Relaxed structures: P21/c Pd7Se2(10-1) on Fd-3m HfW2(100)

1 cell of Pd7Se2(10-1) on 2 of HfW2(100), with [010] along [011]; the film is strained by +0.2% and −0.4% in the plane and +0.1% along its normal. The learned potential PET-MAD placed the film on the substrate, for up to three pairs of terminations. DFT then relaxed up to 6 Å on each side of the interface, with the rest of the substrate held and the rest of the film rigid, and the same atoms of each slab alone.

The interface (14 Hf, 35 Pd, 10 Se and 28 W atoms), relaxed in r2SCAN+rVV10:
87
Lattice="5.3444 0 0 0 10.6888 0 0 0 38.4" pbc="T T F"
W 2.678 1.236 6.925
W 2.676 4.111 6.923
W 2.678 6.581 6.925
W 2.676 9.455 6.923
Hf 0.005 0.002 7.773
Hf 0.005 5.346 7.773
W 1.336 2.676 8.647
W 4.018 2.672 8.647
W 1.336 8.021 8.647
W 4.018 8.017 8.647
Hf 2.676 -0.001 9.594
Hf 2.676 5.344 9.594
W 0.002 1.333 10.547
W 0.003 4.009 10.549
W 0.002 6.678 10.547
W 0.003 9.354 10.549
Hf 2.672 2.673 11.48
Hf 2.672 8.017 11.48
W 1.336 0 12.448
W 4.008 0 12.448
W 1.336 5.344 12.448
W 4.008 5.344 12.448
Hf 0 2.672 13.393
Hf 0 8.017 13.393
W 2.66 1.345 14.347
W 2.665 3.995 14.344
W 2.679 6.681 14.324
W 2.676 9.359 14.324
Hf 5.335 0.009 15.29
Hf 0.006 5.334 15.274
W 1.356 8.026 16.195
W 4.017 8.025 16.204
W 1.291 2.663 16.259
W 3.977 2.665 16.276
Hf 2.66 0.001 17.144
Hf 2.694 5.341 17.126
W 0.061 6.697 18.035
W 5.241 1.237 18.136
W 5.306 4.074 18.099
W 0.039 9.353 18.087
Hf 2.504 2.619 19.018
Hf 2.787 8.045 19.094
Pd 1.6 5.456 19.75
Pd 1.556 10.604 19.856
Pd 4.211 5.603 20.06
Pd 4.138 10.389 20.18
Se 4.99 2.648 20.281
Pd 0.325 8.033 20.388
Pd 2.862 3.669 21.459
Pd 2.705 7.16 21.68
Pd 1.083 1.599 21.947
Se 1.105 5.309 22.263
Pd 2.028 9.701 22.453
Se 4.534 8.48 22.564
Pd 4.079 5.445 23.291
Pd 4.219 2.558 23.459
Pd 4.669 10.623 23.501
Pd 0.974 7.385 23.778
Se 2.341 0.939 23.994
Pd 1.532 3.574 23.984
Pd 3.478 8.011 24.714
Se 4.785 4.154 25.294
Pd 0.378 1.481 25.591
Pd 2.731 5.413 25.789
Pd 0.477 9.288 25.796
Pd 3.151 2.541 26.088
Pd 0.059 6.415 26.095
Pd 3.048 10.345 26.289
Se 2.167 7.597 26.748
Pd 0.886 3.958 27.194
Se 5.051 0.092 27.655
Pd 4.225 8.169 27.988
Pd 1.771 1.377 28.209
Pd 3.903 5.361 28.327
Pd 4.435 2.359 28.463
Pd 1.525 9.277 28.452
Pd 1.159 6.488 28.839
Se 2.341 3.623 29.141
Pd 3.679 10.53 29.66
Pd 0.226 3.982 30.375
Pd 2.966 7.964 30.557
Pd 0.522 1.157 30.657
Se 4.939 6.433 30.77
Pd 0.273 8.824 30.775
Pd 3.142 2.244 30.945
Pd 2.776 5.203 30.931
Se 2.138 10.233 31.515

The strained slab of P21/c Pd7Se2(10-1) alone (35 Pd and 10 Se atoms), relaxed in r2SCAN+rVV10:
45
Lattice="5.3444 0 0 0 10.6888 0 0 0 25.6" pbc="T T F"
Se 4.745 1.409 7.237
Pd 3.632 5.594 7.166
Pd 2.728 2.754 7.905
Pd 0.562 6.839 7.896
Pd 0.39 9.616 7.901
Pd 5.331 3.696 8.104
Pd 3.055 10.677 8.218
Pd 3.006 7.979 8.384
Se 1.955 4.972 8.633
Pd 0.86 1.301 9.245
Se 4.976 8.174 9.736
Pd 4.06 5.502 10.089
Pd 3.98 2.651 10.327
Pd 1.696 9.441 10.39
Pd 1.318 6.582 10.62
Pd 4.372 10.482 10.623
Pd 1.405 3.734 10.837
Se 2.312 1.045 11.192
Pd 3.532 7.947 11.731
Se 4.745 4.19 12.183
Pd 0.329 1.489 12.571
Pd 2.682 5.421 12.768
Pd 0.428 9.296 12.775
Pd 3.102 2.549 13.067
Pd 0.01 6.423 13.074
Pd 2.999 10.354 13.268
Se 2.118 7.605 13.727
Pd 0.837 3.966 14.173
Se 5.001 0.1 14.635
Pd 4.176 8.177 14.967
Pd 1.722 1.385 15.188
Pd 3.854 5.37 15.306
Pd 4.386 2.367 15.442
Pd 1.476 9.286 15.431
Pd 1.11 6.496 15.818
Se 2.292 3.632 16.12
Pd 3.63 10.539 16.64
Pd 0.177 3.99 17.354
Pd 2.917 7.972 17.536
Pd 0.473 1.165 17.636
Se 4.89 6.441 17.749
Pd 0.224 8.832 17.755
Pd 3.093 2.252 17.924
Pd 2.727 5.212 17.91
Se 2.089 10.241 18.494

The interface (14 Hf, 35 Pd, 10 Se and 28 W atoms), relaxed in r2SCAN+rVV10:
87
Lattice="5.3444 0 0 0 10.6888 0 0 0 38.4" pbc="T T F"
Hf 0.011 2.675 6.859
Hf 0.011 8.019 6.859
W 2.678 1.325 7.578
W 2.682 4.025 7.576
W 2.678 6.67 7.578
W 2.682 9.369 7.576
Hf 0.005 -0.001 8.514
Hf 0.005 5.343 8.514
W 1.34 2.674 9.443
W 4.011 2.673 9.442
W 1.34 8.018 9.443
W 4.011 8.017 9.442
Hf 2.674 -0.001 10.373
Hf 2.674 5.344 10.373
W 0.002 1.332 11.33
W 0.001 4.011 11.329
W 0.002 6.677 11.33
W 0.001 9.355 11.329
Hf 2.672 2.672 12.277
Hf 2.672 8.017 12.277
W 1.336 0 13.221
W 4.008 0 13.221
W 1.336 5.344 13.221
W 4.008 5.344 13.221
Hf 5.34 2.669 14.155
Hf 0.003 8.019 14.166
W 2.667 1.335 15.11
W 2.671 4.013 15.109
W 2.672 6.682 15.115
W 2.68 9.355 15.124
Hf 5.343 5.35 16.071
Hf 5.338 10.682 16.08
W 1.311 2.664 16.949
W 4.012 2.67 16.982
W 1.332 8.024 16.996
W 4.037 8.023 16.998
Hf 2.666 5.357 17.959
Hf 2.662 10.686 18.03
W 5.303 1.295 18.841
W 0.052 4.003 18.854
W 5.336 6.65 18.86
W 0.069 9.361 18.955
Pd 2.54 2.572 19.354
Pd 2.685 8.053 19.398
Se 3.804 5.15 20.552
Pd 3.86 10.641 20.639
Pd 1.471 5.62 20.74
Pd 1.278 0.605 20.962
Pd 4.772 2.65 21.063
Pd 4.679 7.542 21.302
Se 1.36 8.869 21.39
Pd 5.053 4.948 22.633
Se 3.909 0.929 22.941
Pd 3.05 8.938 23.221
Pd 2.69 6.2 23.253
Pd 0.707 2.158 23.422
Pd 0.322 10.033 23.545
Pd 3.319 3.179 23.681
Pd 0.3 7.314 23.926
Se 1.341 4.416 24.268
Pd 2.453 0.657 24.839
Se 3.678 7.577 25.26
Pd 4.624 4.897 25.636
Pd 4.723 2.015 25.841
Pd 1.632 8.829 25.834
Pd 2.052 5.957 26.133
Pd 4.305 9.831 26.14
Pd 1.949 3.072 26.334
Se 1.068 0.324 26.793
Pd 5.132 7.373 27.238
Se 3.952 3.507 27.7
Pd 3.127 0.896 28.033
Pd 0.673 4.793 28.254
Pd 2.804 8.777 28.372
Pd 0.426 2.004 28.497
Pd 3.336 5.775 28.508
Pd 0.061 9.903 28.884
Se 1.243 7.039 29.186
Pd 2.581 3.257 29.705
Pd 4.472 7.398 30.42
Pd 1.867 0.691 30.602
Pd 4.768 4.573 30.701
Pd 4.519 1.551 30.82
Se 3.84 9.849 30.814
Pd 2.043 5.659 30.99
Pd 1.677 8.619 30.976
Se 1.039 2.959 31.56

The interface (14 Hf, 35 Pd, 10 Se and 28 W atoms), relaxed in r2SCAN+rVV10:
87
Lattice="5.3444 0 0 0 10.6888 0 0 0 38.4" pbc="T T F"
W 2.678 1.236 6.939
W 2.676 4.111 6.937
W 2.678 6.581 6.939
W 2.676 9.455 6.937
Hf 0.005 0.002 7.786
Hf 0.005 5.346 7.786
W 1.336 2.676 8.66
W 4.018 2.672 8.66
W 1.336 8.021 8.66
W 4.018 8.017 8.66
Hf 2.676 -0.001 9.607
Hf 2.676 5.344 9.607
W 0.002 1.333 10.561
W 0.003 4.009 10.563
W 0.002 6.678 10.561
W 0.003 9.354 10.563
Hf 2.672 2.673 11.493
Hf 2.672 8.017 11.493
W 1.336 0 12.462
W 4.008 0 12.462
W 1.336 5.344 12.462
W 4.008 5.344 12.462
Hf 0 2.672 13.406
Hf 0 8.017 13.406
W 2.675 1.33 14.348
W 2.68 3.997 14.339
W 2.68 6.69 14.341
W 2.682 9.352 14.36
Hf 0.009 5.343 15.282
Hf 0.011 10.683 15.317
W 1.347 2.672 16.233
W 4.012 2.662 16.241
W 1.356 8.007 16.25
W 4.022 8.01 16.259
Hf 2.695 5.328 17.118
Hf 2.693 10.675 17.151
W 0.022 1.367 18.116
W 0.026 4.025 18.102
W 0.023 6.627 18.094
W 0.06 9.311 18.172
Hf 2.684 2.757 19.032
Hf 2.668 7.835 19.055
Pd 1.691 0.178 19.825
Pd 1.465 5.319 19.93
Se 4.178 10.653 19.938
Pd 4.067 5.312 20.016
Pd 0.035 2.805 20.469
Pd 0.138 7.773 20.495
Pd 2.833 8.945 21.304
Se 2.321 2.391 21.663
Pd 0.359 9.997 22.12
Se 4.669 5.958 22.432
Pd 1.405 4.495 22.581
Pd 4.153 3.47 22.893
Pd 3.442 0.54 23.049
Pd 1.368 7.256 23.019
Pd 4.088 8.224 23.497
Pd 0.923 1.663 23.558
Se 1.958 9.445 23.961
Pd 3.172 5.728 24.438
Se 4.378 1.97 25.004
Pd 5.304 10.011 25.298
Pd 2.328 3.215 25.515
Pd 0.074 7.089 25.523
Pd 2.748 0.343 25.815
Pd 5.001 4.217 25.822
Pd 2.645 8.147 26.016
Se 1.714 5.452 26.396
Pd 0.515 1.698 26.879
Se 4.636 8.605 27.396
Pd 3.753 5.952 27.721
Pd 3.649 3.057 27.987
Pd 1.345 9.865 27.963
Pd 4.011 0.174 28.209
Pd 1.019 6.996 28.224
Pd 1.039 4.124 28.507
Se 1.952 1.463 28.88
Pd 3.193 8.346 29.359
Se 4.296 4.701 29.868
Pd 5.267 1.683 30.148
Pd 0.027 9.678 30.421
Pd 2.341 5.913 30.516
Pd 2.7 0.06 30.718
Pd 2.849 2.902 30.703
Pd 5.109 6.88 30.655
Se 1.745 8.256 31.343
Pd 0.501 4.05 31.483

The strained slab of P21/c Pd7Se2(10-1) alone (35 Pd and 10 Se atoms), relaxed in r2SCAN+rVV10:
45
Lattice="5.3444 0 0 0 10.6888 0 0 0 25.6" pbc="T T F"
Se 4.561 9.936 7.103
Se 2.049 3.034 7.587
Pd 0.221 7.293 7.696
Pd 2.671 0.649 7.827
Pd 5.288 4.285 7.791
Pd 2.938 8.357 7.993
Pd 0.039 1.53 8.068
Pd 2.604 5.457 8.286
Pd 0.748 9.684 8.988
Se 4.724 5.924 9.461
Pd 3.462 2.993 9.652
Pd 3.926 0.278 10.171
Pd 1.495 7.184 10.182
Pd 0.984 4.3 10.378
Pd 4.181 8.184 10.394
Pd 1.258 1.426 10.603
Se 2.115 9.486 10.986
Pd 3.303 5.614 11.435
Se 4.54 2.015 11.838
Pd 0.118 9.894 12.383
Pd 2.45 3.168 12.532
Pd 0.197 7.043 12.539
Pd 2.87 0.296 12.832
Pd 5.123 4.171 12.838
Pd 2.767 8.101 13.033
Se 1.836 5.405 13.413
Pd 0.637 1.652 13.896
Se 4.758 8.558 14.413
Pd 3.876 5.905 14.738
Pd 3.771 3.011 15.004
Pd 1.467 9.818 14.98
Pd 4.133 0.128 15.226
Pd 1.141 6.95 15.241
Pd 1.161 4.077 15.524
Se 2.074 1.416 15.896
Pd 3.315 8.299 16.376
Se 4.418 4.655 16.885
Pd 0.045 1.637 17.164
Pd 0.149 9.631 17.438
Pd 2.464 5.867 17.533
Pd 2.822 0.013 17.735
Pd 2.971 2.856 17.72
Pd 5.231 6.834 17.672
Se 1.867 8.209 18.359
Pd 0.623 4.004 18.5
